Relaxed surfaces of AlRhF6 (Imma)

Miller indices refer to the conventional cell with roughly a = 7.3 Å, b = 6.9 Å, c = 10.0 Å. A slab's termination, or an adsorbate's site, needn't be the most stable one. Unless it was free, the lattice is the bulk crystal's, which may come from another functional.

A (110) slab (8 Al, 48 F and 8 Rh atoms), relaxed in r2SCAN:
64
Lattice="9.9599 0 0 0 9.981 0 0 0 24.2977" pbc="T T F"
F 7.581 9.933 6.707
F 8.997 6.603 6.904
F 1.605 5.876 7.715
F 5.994 1.546 7.931
F 4.426 4.699 7.971
F 2.743 3.07 8.082
Al 7.267 0.248 8.286
Rh 0.083 7.302 8.27
Al 2.707 4.821 8.701
F 8.684 8.714 8.677
Rh 4.642 2.901 8.886
F 8.21 1.268 9.366
F 3.236 6.317 9.527
F 6.239 9.459 9.492
F 1.293 8.296 9.603
F 6.333 3.382 9.747
F 1.255 4.524 9.694
F 9.335 6.256 9.74
F 4.373 1.232 9.908
F 3.622 3.957 10.123
F 8.916 3.762 10.22
F 3.895 8.78 10.204
Rh 7.619 2.441 10.897
Al 0.063 5.01 10.914
Rh 2.535 7.524 10.908
Al 5.104 9.909 10.884
F 6.355 1.044 11.535
F 1.139 6.285 11.583
F 5.753 8.574 11.914
F 0.834 3.83 12.036
F 8.974 1.624 12.074
F 8.735 5.406 12.083
F 3.979 0.416 12.214
F 3.74 6.615 12.223
F 1.92 8.821 12.262
F 6.96 3.584 12.384
F 1.615 1.294 12.715
F 6.358 6.035 12.762
Al 2.691 0.02 13.384
Rh 0.218 2.533 13.39
Al 7.61 4.918 13.414
Rh 5.095 7.431 13.4
F 8.819 3.79 14.094
F 3.798 8.753 14.078
F 9.091 8.947 14.174
F 8.34 6.222 14.39
F 3.378 1.266 14.557
F 6.381 8.373 14.551
F 1.499 9.515 14.604
F 1.46 3.305 14.694
F 9.477 1.327 14.771
F 6.474 4.468 14.806
F 4.503 6.259 14.932
Rh 8.071 7.891 15.412
F 4.029 3.723 15.62
Al 0.046 9.812 15.596
Rh 2.67 2.312 16.027
Al 5.446 5.239 16.012
F 0.01 8.061 16.215
F 8.287 9.689 16.327
F 6.719 6.536 16.367
F 1.148 0.885 16.583
F 3.717 1.613 17.394
F 5.133 4.943 17.591

A (110) slab with CO added as an adsorbate (8 Al, 1 C, 48 F, 1 O and 8 Rh atoms), relaxed in r2SCAN with the first 42 atoms held:
66
Lattice="9.9599 0 0 0 9.981 0 0 0 24.2977" pbc="T T F"
F 7.581 9.933 5.457
F 8.997 6.603 5.654
F 1.605 5.876 6.465
F 5.994 1.546 6.681
F 4.426 4.699 6.721
F 2.743 3.07 6.832
Al 7.267 0.248 7.036
Rh 0.083 7.302 7.02
F 8.684 8.714 7.427
Al 2.707 4.821 7.451
Rh 4.642 2.901 7.636
F 8.21 1.268 8.116
F 6.239 9.459 8.242
F 3.236 6.317 8.277
F 1.255 4.524 8.444
F 1.293 8.296 8.353
F 6.333 3.382 8.497
F 9.335 6.256 8.49
F 4.373 1.232 8.658
F 3.622 3.957 8.873
F 8.916 3.762 8.97
F 3.895 8.78 8.954
Rh 7.619 2.441 9.647
Al 5.104 9.909 9.634
Al 0.063 5.01 9.664
Rh 2.535 7.524 9.658
F 6.355 1.044 10.285
F 1.139 6.285 10.333
F 5.753 8.574 10.664
F 8.974 1.624 10.824
F 0.834 3.83 10.786
F 8.735 5.406 10.833
F 3.979 0.416 10.964
F 3.74 6.615 10.973
F 1.92 8.821 11.012
F 6.96 3.584 11.134
F 1.615 1.294 11.465
F 6.358 6.035 11.512
Al 2.691 0.02 12.134
Rh 0.218 2.533 12.14
Al 7.61 4.918 12.164
Rh 5.095 7.431 12.15
F 8.808 3.79 12.848
F 3.778 8.709 12.818
F 9.056 8.967 12.889
F 8.322 6.227 13.15
F 3.316 1.164 13.33
F 6.352 8.361 13.343
F 1.462 9.474 13.328
F 9.487 1.333 13.528
F 1.425 3.304 13.471
F 6.499 4.531 13.621
F 4.57 6.296 13.751
Rh 8.081 7.915 14.152
Al 0.038 9.794 14.32
F 3.905 3.544 14.37
Al 5.625 5.432 14.829
Rh 2.554 2.274 14.875
F 9.954 8.03 14.924
F 8.287 9.688 15.069
F 6.841 6.63 15.264
F 1.062 0.772 15.402
F 3.707 1.333 16.025
C 1.969 3.322 16.242
F 5.111 4.933 16.291
O 1.623 3.978 17.097

A (110) slab (8 Al, 48 F and 8 Rh atoms), relaxed in r2SCAN with the first 42 atoms held:
64
Lattice="9.9599 0 0 0 9.981 0 0 0 24.2977" pbc="T T F"
F 7.581 9.933 5.457
F 8.997 6.603 5.654
F 1.605 5.876 6.465
F 5.994 1.546 6.681
F 4.426 4.699 6.721
F 2.743 3.07 6.832
Al 7.267 0.248 7.036
Rh 0.083 7.302 7.02
F 8.684 8.714 7.427
Al 2.707 4.821 7.451
Rh 4.642 2.901 7.636
F 8.21 1.268 8.116
F 6.239 9.459 8.242
F 3.236 6.317 8.277
F 1.255 4.524 8.444
F 1.293 8.296 8.353
F 6.333 3.382 8.497
F 9.335 6.256 8.49
F 4.373 1.232 8.658
F 3.622 3.957 8.873
F 8.916 3.762 8.97
F 3.895 8.78 8.954
Rh 7.619 2.441 9.647
Al 5.104 9.909 9.634
Al 0.063 5.01 9.664
Rh 2.535 7.524 9.658
F 6.355 1.044 10.285
F 1.139 6.285 10.333
F 5.753 8.574 10.664
F 8.974 1.624 10.824
F 0.834 3.83 10.786
F 8.735 5.406 10.833
F 3.979 0.416 10.964
F 3.74 6.615 10.973
F 1.92 8.821 11.012
F 6.96 3.584 11.134
F 1.615 1.294 11.465
F 6.358 6.035 11.512
Al 2.691 0.02 12.134
Rh 0.218 2.533 12.14
Al 7.61 4.918 12.164
Rh 5.095 7.431 12.15
F 8.809 3.789 12.845
F 3.79 8.733 12.823
F 9.087 8.971 12.88
F 8.332 6.23 13.139
F 3.366 1.206 13.331
F 6.364 8.366 13.326
F 1.492 9.509 13.348
F 9.488 1.334 13.529
F 1.425 3.275 13.478
F 6.506 4.541 13.62
F 4.585 6.304 13.764
Rh 8.095 7.921 14.137
Al 0.039 9.801 14.33
F 3.852 3.555 14.432
Rh 2.574 2.189 14.81
Al 5.656 5.451 14.839
F 0.001 8.034 14.917
F 8.282 9.687 15.057
F 6.864 6.66 15.261
F 1.051 0.758 15.419
F 3.616 1.391 16.133
F 5.189 4.921 16.3
